Relaxed structures from a DFT study of a single Cu adatom on one layer of pseudomorphic Co on Cu(100)

They can include metastable forms and reference structures, such as a clean host or a free molecule. Learned potentials proposed many of the starting structures, and made any amorphous part.

A clean slab (Co16Cu64, net moment 31.7 μB), relaxed in r2SCAN+rVV10 with the first 32 atoms held:
80
Lattice="10.0709 0 0 0 10.0709 0 0 0 22.6" pbc="T T F"
Cu 0 0 2
Cu 2.518 0 2
Cu 5.035 0 2
Cu 7.553 0 2
Cu 0 2.518 2
Cu 2.518 2.518 2
Cu 5.035 2.518 2
Cu 7.553 2.518 2
Cu 0 5.035 2
Cu 2.518 5.035 2
Cu 5.035 5.035 2
Cu 7.553 5.035 2
Cu 0 7.553 2
Cu 2.518 7.553 2
Cu 5.035 7.553 2
Cu 7.553 7.553 2
Cu 1.259 1.259 3.78
Cu 3.777 1.259 3.78
Cu 6.294 1.259 3.78
Cu 8.812 1.259 3.78
Cu 1.259 3.777 3.78
Cu 3.777 3.777 3.78
Cu 6.294 3.777 3.78
Cu 8.812 3.777 3.78
Cu 1.259 6.294 3.78
Cu 3.777 6.294 3.78
Cu 6.294 6.294 3.78
Cu 8.812 6.294 3.78
Cu 1.259 8.812 3.78
Cu 3.777 8.812 3.78
Cu 6.294 8.812 3.78
Cu 8.812 8.812 3.78
Cu 0 0 5.56
Cu 2.518 0 5.571
Cu 5.035 0 5.56
Cu 7.553 0 5.571
Cu 0 2.518 5.571
Cu 2.518 2.518 5.56
Cu 5.035 2.518 5.571
Cu 7.553 2.518 5.56
Cu 0 5.035 5.56
Cu 2.518 5.035 5.571
Cu 5.035 5.035 5.56
Cu 7.553 5.035 5.571
Cu 0 7.553 5.571
Cu 2.518 7.553 5.56
Cu 5.035 7.553 5.571
Cu 7.553 7.553 5.56
Cu 1.259 1.259 7.36
Cu 3.777 1.259 7.36
Cu 6.294 1.259 7.36
Cu 8.812 1.259 7.36
Cu 1.259 3.777 7.36
Cu 3.777 3.777 7.36
Cu 6.294 3.777 7.36
Cu 8.812 3.777 7.36
Cu 1.259 6.294 7.36
Cu 3.777 6.294 7.36
Cu 6.294 6.294 7.36
Cu 8.812 6.294 7.36
Cu 1.259 8.812 7.36
Cu 3.777 8.812 7.36
Cu 6.294 8.812 7.36
Cu 8.812 8.812 7.36
Co 0 0 9.149
Co 5.035 0 9.149
Co 2.518 2.518 9.149
Co 7.553 2.518 9.149
Co 0 5.035 9.149
Co 5.035 5.035 9.149
Co 2.518 7.553 9.149
Co 7.553 7.553 9.149
Co 2.518 0 9.151
Co 7.553 0 9.151
Co 0 2.518 9.151
Co 5.035 2.518 9.151
Co 2.518 5.035 9.151
Co 7.553 5.035 9.151
Co 0 7.553 9.151
Co 5.035 7.553 9.151

A clean slab (Co16Cu64, net moment 28.9 μB), relaxed in PBEsol with the first 32 atoms held:
80
Lattice="10.08 0 0 0 10.08 0 0 0 22.6203" pbc="T T F"
Cu 0 0 2.002
Cu 2.52 0 2.002
Cu 5.04 0 2.002
Cu 7.56 0 2.002
Cu 0 2.52 2.002
Cu 2.52 2.52 2.002
Cu 5.04 2.52 2.002
Cu 7.56 2.52 2.002
Cu 0 5.04 2.002
Cu 2.52 5.04 2.002
Cu 5.04 5.04 2.002
Cu 7.56 5.04 2.002
Cu 0 7.56 2.002
Cu 2.52 7.56 2.002
Cu 5.04 7.56 2.002
Cu 7.56 7.56 2.002
Cu 1.26 1.26 3.784
Cu 3.78 1.26 3.784
Cu 6.3 1.26 3.784
Cu 8.82 1.26 3.784
Cu 1.26 3.78 3.784
Cu 3.78 3.78 3.784
Cu 6.3 3.78 3.784
Cu 8.82 3.78 3.784
Cu 1.26 6.3 3.784
Cu 3.78 6.3 3.784
Cu 6.3 6.3 3.784
Cu 8.82 6.3 3.784
Cu 1.26 8.82 3.784
Cu 3.78 8.82 3.784
Cu 6.3 8.82 3.784
Cu 8.82 8.82 3.784
Cu 0 0 5.566
Cu 2.52 0 5.566
Cu 5.04 0 5.566
Cu 7.56 0 5.566
Cu 0 2.52 5.566
Cu 2.52 2.52 5.566
Cu 5.04 2.52 5.566
Cu 7.56 2.52 5.566
Cu 0 5.04 5.566
Cu 2.52 5.04 5.566
Cu 5.04 5.04 5.566
Cu 7.56 5.04 5.566
Cu 0 7.56 5.566
Cu 2.52 7.56 5.566
Cu 5.04 7.56 5.566
Cu 7.56 7.56 5.566
Cu 1.26 1.26 7.364
Cu 3.78 1.26 7.364
Cu 6.3 1.26 7.364
Cu 8.82 1.26 7.364
Cu 1.26 3.78 7.364
Cu 3.78 3.78 7.364
Cu 6.3 3.78 7.364
Cu 8.82 3.78 7.364
Cu 1.26 6.3 7.364
Cu 3.78 6.3 7.364
Cu 6.3 6.3 7.364
Cu 8.82 6.3 7.364
Cu 1.26 8.82 7.364
Cu 3.78 8.82 7.364
Cu 6.3 8.82 7.364
Cu 8.82 8.82 7.364
Co 0 0 9.099
Co 2.52 0 9.099
Co 5.04 0 9.099
Co 7.56 0 9.099
Co 0 2.52 9.099
Co 2.52 2.52 9.099
Co 5.04 2.52 9.099
Co 7.56 2.52 9.099
Co 0 5.04 9.099
Co 2.52 5.04 9.099
Co 5.04 5.04 9.099
Co 7.56 5.04 9.099
Co 0 7.56 9.099
Co 2.52 7.56 9.099
Co 5.04 7.56 9.099
Co 7.56 7.56 9.099

A clean slab (Co16Cu64, net moment 30.1 μB), relaxed in RPBE with the first 32 atoms held:
80
Lattice="10.3891 0 0 0 10.3891 0 0 0 23.3142" pbc="T T F"
Cu 0 0 2.063
Cu 2.597 0 2.063
Cu 5.195 0 2.063
Cu 7.792 0 2.063
Cu 0 2.597 2.063
Cu 2.597 2.597 2.063
Cu 5.195 2.597 2.063
Cu 7.792 2.597 2.063
Cu 0 5.195 2.063
Cu 2.597 5.195 2.063
Cu 5.195 5.195 2.063
Cu 7.792 5.195 2.063
Cu 0 7.792 2.063
Cu 2.597 7.792 2.063
Cu 5.195 7.792 2.063
Cu 7.792 7.792 2.063
Cu 1.299 1.299 3.9
Cu 3.896 1.299 3.9
Cu 6.493 1.299 3.9
Cu 9.091 1.299 3.9
Cu 1.299 3.896 3.9
Cu 3.896 3.896 3.9
Cu 6.493 3.896 3.9
Cu 9.091 3.896 3.9
Cu 1.299 6.493 3.9
Cu 3.896 6.493 3.9
Cu 6.493 6.493 3.9
Cu 9.091 6.493 3.9
Cu 1.299 9.091 3.9
Cu 3.896 9.091 3.9
Cu 6.493 9.091 3.9
Cu 9.091 9.091 3.9
Cu 0 0 5.736
Cu 2.597 0 5.737
Cu 5.195 0 5.736
Cu 7.792 0 5.737
Cu 0 2.597 5.737
Cu 2.597 2.597 5.736
Cu 5.195 2.597 5.737
Cu 7.792 2.597 5.736
Cu 0 5.195 5.736
Cu 2.597 5.195 5.737
Cu 5.195 5.195 5.736
Cu 7.792 5.195 5.737
Cu 0 7.792 5.737
Cu 2.597 7.792 5.736
Cu 5.195 7.792 5.737
Cu 7.792 7.792 5.736
Cu 1.299 1.299 7.589
Cu 3.896 1.299 7.589
Cu 6.493 1.299 7.589
Cu 9.091 1.299 7.589
Cu 1.299 3.896 7.589
Cu 3.896 3.896 7.589
Cu 6.493 3.896 7.589
Cu 9.091 3.896 7.589
Cu 1.299 6.493 7.589
Cu 3.896 6.493 7.589
Cu 6.493 6.493 7.589
Cu 9.091 6.493 7.589
Cu 1.299 9.091 7.589
Cu 3.896 9.091 7.589
Cu 6.493 9.091 7.589
Cu 9.091 9.091 7.589
Co 0 0 9.365
Co 2.597 0 9.382
Co 5.195 0 9.365
Co 7.792 0 9.382
Co 0 2.597 9.382
Co 2.597 2.597 9.365
Co 5.195 2.597 9.382
Co 7.792 2.597 9.365
Co 0 5.195 9.365
Co 2.597 5.195 9.382
Co 5.195 5.195 9.365
Co 7.792 5.195 9.382
Co 0 7.792 9.382
Co 2.597 7.792 9.365
Co 5.195 7.792 9.382
Co 7.792 7.792 9.365
